Relaxed structures: Fm-3m ThN(100) on C2/m Lu2Si2O7(110)

8 cells of ThN(100) on 4 of Lu2Si2O7(110), with [010] along [1-14]; the film is strained by +1.0% and −4.6% in the plane and +1.5% along its normal. The learned potential PET-MAD placed the film on the substrate, for up to three pairs of terminations. DFT then relaxed up to 6 Å on each side of the interface, with the rest of the substrate held and the rest of the film rigid, and the same atoms of each slab alone.

The interface (32 Lu, 40 N, 112 O, 32 Si and 40 Th atoms), relaxed in r2SCAN+rVV10:
256
Lattice="8.6944 5.4596 0 -1.4087 10.9192 0 0 0 46.08" pbc="T T F"
O 3.603 8.139 6.707
O 8.303 8.139 6.707
O 2.899 13.599 6.707
O 7.598 13.599 6.707
O 2.053 5.825 6.962
O 6.752 5.825 6.962
O 1.348 11.284 6.962
O 6.048 11.284 6.962
Lu 1.102 3.997 7.364
Lu 5.802 3.997 7.364
Lu 0.398 9.456 7.364
Lu 5.097 9.456 7.364
Si 2.76 7.111 7.621
Si 7.459 7.111 7.621
Si 2.055 12.57 7.621
Si 6.755 12.57 7.621
O 2.347 2.632 8.382
O 1.642 8.091 8.382
O 6.342 8.091 8.382
O 5.637 13.551 8.382
O 3.717 6.584 8.872
O 8.417 6.584 8.872
O 3.013 12.043 8.872
O 7.712 12.043 8.872
O 0.413 4.348 9.313
O 5.112 4.348 9.313
O -0.292 9.807 9.313
O 4.408 9.807 9.313
Si -0.464 5.544 10.005
Si 4.235 5.544 10.005
Si -1.169 11.004 10.005
Si 3.531 11.004 10.005
Lu 1.858 2.991 10.473
Lu 1.154 8.451 10.473
Lu 5.853 8.451 10.473
Lu 5.149 13.911 10.473
O 2.993 4.867 10.798
O 7.692 4.867 10.798
O 2.288 10.327 10.798
O 6.988 10.327 10.798
O 1.148 0.999 11.001
O 0.444 6.459 11.001
O 5.143 6.459 11.001
O 4.439 11.918 11.001
O 3.281 2.264 12.083
O 0.716 3.923 12.102
O 5.416 3.923 12.102
O 2.577 7.723 12.083
O 7.276 7.723 12.083
O 0.012 9.383 12.102
O 4.712 9.383 12.102
O 6.572 13.183 12.083
Lu 1.882 5.715 12.519
Lu 6.581 5.715 12.519
Lu 1.178 11.174 12.519
Lu 5.877 11.174 12.519
Si 4.208 3.274 12.968
Si 3.504 8.733 12.968
Si 8.203 8.733 12.968
Si 7.499 14.193 12.968
O 3.281 4.406 13.69
O 2.577 9.866 13.69
O 7.276 9.866 13.69
O 6.572 15.325 13.69
O 0.237 2.402 14.13
O -0.468 7.862 14.13
O 4.232 7.862 14.13
O 3.527 13.322 14.13
O 1.187 5.858 14.57
O 5.887 5.858 14.57
O 0.483 11.318 14.57
O 5.182 11.318 14.57
Si 0.964 1.531 15.291
Si 0.26 6.991 15.291
Si 4.959 6.991 15.291
Si 4.255 12.45 15.291
Lu 2.586 4.549 15.74
Lu 1.882 10.009 15.74
Lu 6.581 10.009 15.74
Lu 5.877 15.469 15.74
O 1.892 2.541 16.176
O 3.752 6.341 16.157
O 8.451 6.341 16.157
O 1.187 8.001 16.176
O 5.887 8.001 16.176
O 3.047 11.801 16.157
O 7.747 11.801 16.157
O 5.182 13.46 16.176
O 3.985 3.792 17.324
O 1.421 5.452 17.343
O 6.12 5.452 17.343
O 3.281 9.252 17.324
O 7.98 9.252 17.324
O 0.716 10.912 17.343
O 5.416 10.912 17.343
O 7.276 14.711 17.324
Lu 2.586 7.244 17.76
Lu 7.286 7.244 17.76
Lu 1.882 12.703 17.76
Lu 6.581 12.703 17.76
Si 0.213 4.802 18.209
Si 4.913 4.802 18.209
Si -0.491 10.262 18.209
Si 4.208 10.262 18.209
O -0.01 0.475 18.931
O -0.714 5.935 18.931
O 3.985 5.935 18.931
O 3.281 11.394 18.931
O 0.941 3.931 19.371
O 5.64 3.931 19.371
O 0.237 9.391 19.371
O 4.936 9.391 19.371
O 2.596 1.927 19.811
O 1.892 7.387 19.811
O 6.591 7.387 19.811
O 5.887 12.846 19.811
Si 1.669 3.06 20.533
Si 0.964 8.519 20.533
Si 5.664 8.519 20.533
Si 4.959 13.979 20.533
Lu 3.291 6.078 20.981
Lu 7.99 6.078 20.981
Lu 2.586 11.538 20.981
Lu 7.286 11.538 20.981
O 0.461 2.41 21.399
O 2.596 4.07 21.418
O -0.243 7.87 21.399
O 4.456 7.87 21.399
O 1.892 9.529 21.418
O 6.591 9.529 21.418
O 3.752 13.329 21.399
O 5.887 14.989 21.418
O 4.033 10.814 22.326
O 0.047 5.313 22.505
O 4.692 5.289 22.529
O -0.72 10.785 22.517
O 2.143 7.041 22.595
O 6.834 6.967 22.641
O 1.478 12.367 22.685
O 6.216 12.357 22.712
Lu 3.366 8.842 22.947
Lu 4.024 3.277 23.049
Lu 7.971 8.81 22.965
Lu 7.353 14.208 23.052
Si 0.994 6.265 23.444
Si 4.921 11.659 23.393
Si 5.613 6.264 23.454
Si 0.187 11.758 23.453
O 0.736 2.083 24.091
O 4.673 7.397 24.164
O 4.098 12.799 24.208
O 0.048 7.298 24.282
O 5.317 10.358 24.323
O 1.892 5.244 24.375
O 6.283 5.265 24.557
O 0.628 10.798 24.685
O 2.714 9.215 24.959
O 7.439 9.171 25.112
O 6.911 14.604 25.14
O 3.515 3.36 25.207
Si 2.556 4.594 25.724
Si 6.123 9.972 25.699
Si 7.263 4.782 25.771
Si 1.643 10.153 25.777
Lu 3.726 7.654 26.03
Lu 0.14 2.444 26.052
Lu -0.766 7.569 26.341
Lu 3.664 13.151 26.311
O 6.405 11.401 26.43
O 3.523 5.615 26.508
O 7.972 6.036 26.515
O 1.323 4.097 26.64
O 5.254 8.969 26.637
O 2.363 11.386 26.567
O 0.858 9.066 26.705
O 4.98 14.79 26.786
N -0.9 7.265 28.655
N 3.982 13.15 28.752
Th 4.118 4.555 28.977
Th 0.594 5.011 28.978
Th 5.654 11.251 29
Th 1.917 11.888 29.05
Th 1.235 8.524 29.097
N 7.176 9.231 29.071
Th 6.213 14.695 29.112
N 6.162 5.831 29.203
Th 8.365 7.009 29.247
Th 4.97 7.983 29.193
N 2.077 3.101 29.288
N 2.659 6.442 29.259
N 3.438 9.929 29.278
N -0.259 10.532 29.287
N 4.134 4.436 31.559
N 0.514 5.108 31.565
N 1.252 8.518 31.618
N 5.572 11.265 31.62
N 1.972 11.94 31.564
Th 7.755 12.611 31.639
Th 4.159 13.302 31.644
N -0.175 1.739 31.719
Th 1.968 3.067 31.713
Th 6.29 5.792 31.733
Th 2.679 6.485 31.711
N 4.82 7.832 31.689
Th 7.042 9.229 31.698
Th 3.427 9.907 31.732
Th -0.204 10.548 31.75
N 6.341 14.648 31.675
N 1.952 3.068 34.276
Th 4.126 4.433 34.276
Th 0.513 5.115 34.276
N 6.299 5.798 34.276
N 2.687 6.48 34.276
Th 8.473 7.162 34.276
Th 4.86 7.845 34.276
Th 1.248 8.527 34.276
N 7.034 9.21 34.276
N 3.421 9.892 34.276
N -0.191 10.575 34.276
Th 5.595 11.257 34.276
Th 1.982 11.94 34.276
N 7.769 12.622 34.276
N 4.156 13.305 34.276
Th 6.33 14.669 34.276
Th 1.955 3.066 36.812
Th 6.302 5.796 36.812
Th 2.69 6.479 36.812
Th -0.923 7.161 36.812
Th 7.037 9.208 36.812
Th 3.425 9.891 36.812
Th -0.188 10.573 36.812
Th 4.159 13.303 36.812
N -0.217 1.704 36.959
N 4.131 4.434 36.959
N 0.518 5.117 36.959
N 4.865 7.846 36.959
N 1.253 8.529 36.959
N 5.6 11.259 36.959
N 1.987 11.941 36.959
N 6.335 14.671 36.959
N 1.96 3.07 39.278
N 6.308 5.8 39.278
N 2.695 6.483 39.278
N -0.918 7.165 39.278
N 7.042 9.212 39.278
N 3.43 9.895 39.278
N -0.183 10.577 39.278
N 4.164 13.307 39.278
Th -0.218 1.703 39.373
Th 4.13 4.432 39.373
Th 0.517 5.115 39.373
Th 4.864 7.845 39.373
Th 1.252 8.527 39.373
Th 5.599 11.257 39.373
Th 1.986 11.939 39.373
Th 6.333 14.669 39.373

The strained slab of Fm-3m ThN(100) alone (40 N and 40 Th atoms), relaxed in r2SCAN+rVV10:
80
Lattice="8.6944 5.4596 0 -1.4087 10.9192 0 0 0 24" pbc="T T F"
N 1.956 3.076 6.839
N 6.303 5.805 6.84
N 2.69 6.487 6.839
N -0.922 7.171 6.84
N 7.037 9.217 6.84
N 3.426 9.9 6.84
N -0.187 10.583 6.839
N 4.161 13.313 6.84
Th -0.216 1.712 6.865
Th 4.131 4.441 6.865
Th 0.519 5.124 6.865
Th 4.865 7.853 6.865
Th 1.253 8.536 6.865
Th 5.6 11.265 6.864
Th 1.987 11.948 6.865
Th 6.335 14.678 6.865
N -0.217 1.711 9.347
N 4.131 4.441 9.347
N 0.518 5.123 9.347
N 4.865 7.853 9.346
N 1.252 8.535 9.348
N 5.6 11.265 9.346
N 1.987 11.948 9.348
N 6.334 14.677 9.346
Th 1.957 3.076 9.438
Th 6.304 5.806 9.438
Th 2.692 6.488 9.438
Th -0.921 7.171 9.438
Th 7.039 9.218 9.438
Th 3.426 9.9 9.438
Th -0.186 10.583 9.438
Th 4.161 13.313 9.438
Th -0.216 1.711 11.999
N 1.957 3.076 11.999
Th 4.131 4.441 11.999
Th 0.518 5.123 11.999
N 6.304 5.805 11.999
N 2.692 6.488 11.999
N -0.921 7.17 11.999
Th 4.866 7.853 11.999
Th 1.253 8.535 11.999
N 7.039 9.218 11.999
N 3.426 9.9 11.999
N -0.186 10.583 11.999
Th 5.6 11.265 11.999
Th 1.988 11.947 11.999
N 4.161 13.312 11.999
Th 6.335 14.677 11.999
Th 1.96 3.074 14.536
Th 6.308 5.804 14.536
Th 2.695 6.487 14.536
Th -0.918 7.169 14.536
Th 7.042 9.216 14.536
Th 3.43 9.899 14.536
Th -0.183 10.581 14.536
Th 4.164 13.311 14.536
N -0.211 1.712 14.683
N 4.136 4.442 14.683
N 0.523 5.125 14.683
N 4.87 7.855 14.683
N 1.258 8.537 14.683
N 5.605 11.267 14.683
N 1.992 11.949 14.683
N 6.34 14.679 14.683
N 1.966 3.078 17.002
N 6.313 5.808 17.002
N 2.7 6.491 17.002
N -0.912 7.173 17.002
N 7.047 9.22 17.002
N 3.435 9.903 17.002
N -0.178 10.585 17.002
N 4.169 13.315 17.002
Th -0.213 1.711 17.097
Th 4.135 4.44 17.097
Th 0.522 5.123 17.097
Th 4.869 7.853 17.097
Th 1.257 8.535 17.097
Th 5.604 11.265 17.097
Th 1.991 11.947 17.097
Th 6.338 14.677 17.097
